Relaxed point defects in CaGa2N2 (R-3m)

Each is one defect in a periodic cell, named by the atoms that it adds and removes. Nearby atoms may have rearranged, and its site needn't be the most stable one. Unless it was free, the lattice is the bulk crystal's, which may come from another functional.

One interstitial H atom (Ca7Ga14HN14, net moment 1 μB), relaxed in r2SCAN with the lattice free:
36
Lattice="-1.6798 -8.3783 -0.0039 6.4542 -5.5345 0.0025 6.3708 -18.5478 7.4278" pbc="T T T"
Ca 3.192 -11.141 0.001
Ca 1.611 -8.337 0.018
Ca 4.823 -8.34 0.012
N 6.407 -12.979 1.546
N 4.775 -15.774 1.561
N 3.173 -13 1.568
N 1.577 -10.208 1.576
N 4.818 -10.19 1.596
N 3.221 -7.406 1.595
N 1.612 -4.62 1.582
Ga 8.082 -12.001 2.429
Ga 4.773 -17.621 2.472
Ga 3.173 -14.839 2.465
Ga 6.405 -14.834 2.459
Ga 1.569 -12.062 2.468
Ga 4.799 -12.06 2.464
Ga 3.206 -9.275 2.486
Ga 5.749 -20.767 4.688
Ga 7.984 -23.152 4.939
Ga 3.083 -20.455 4.917
Ga 9.728 -20.393 4.924
Ga 4.776 -17.645 4.929
Ga 8.068 -17.493 4.92
Ga 6.372 -14.852 4.92
H 7.503 -19.736 5.199
N 7.97 -25.003 5.827
N 9.616 -22.227 5.813
N 4.712 -19.475 5.847
N 8.203 -19.343 5.841
N 6.4 -16.706 5.819
N 9.569 -27.845 5.856
N 6.362 -22.299 5.856
Ca 6.338 -24.124 7.421
Ca 9.595 -24.087 7.398
Ca 7.988 -21.315 7.396
Ca 6.384 -18.56 7.385
